Relaxed structures from a DFT study of gaseous Fe(CO)4; name: tetracarbonyliron

They can include metastable forms and fragments. An ion may have rearranged or come apart. Learned potentials proposed many of the starting structures.

The cation of Fe(CO)4 (4 C, 1 Fe and 4 O atoms, charge +1, doublet), relaxed in ωB97X-D3(BJ):
9
pbc="F F F"
Fe 0.001 0.001 0
C 1.379 -1.2 -0.53
O 2.19 -1.908 -0.841
C -1.378 1.201 0.53
O -2.19 1.907 0.841
C -0.19 0.579 -1.802
O -0.303 0.92 -2.864
C 0.19 -0.579 1.803
O 0.302 -0.921 2.864

The anion of Fe(CO)4 (4 C, 1 Fe and 4 O atoms, charge -1, doublet), relaxed in ωB97X-D3(BJ):
9
pbc="F F F"
Fe 0.31 0.004 -0.033
C 0.538 -1.693 -0.522
O 0.629 -2.806 -0.834
C -1.45 -0.016 0.144
O -2.601 -0.03 0.26
C 0.431 1.262 -1.288
O 0.452 2.086 -2.104
C 0.735 0.451 1.638
O 0.956 0.742 2.738
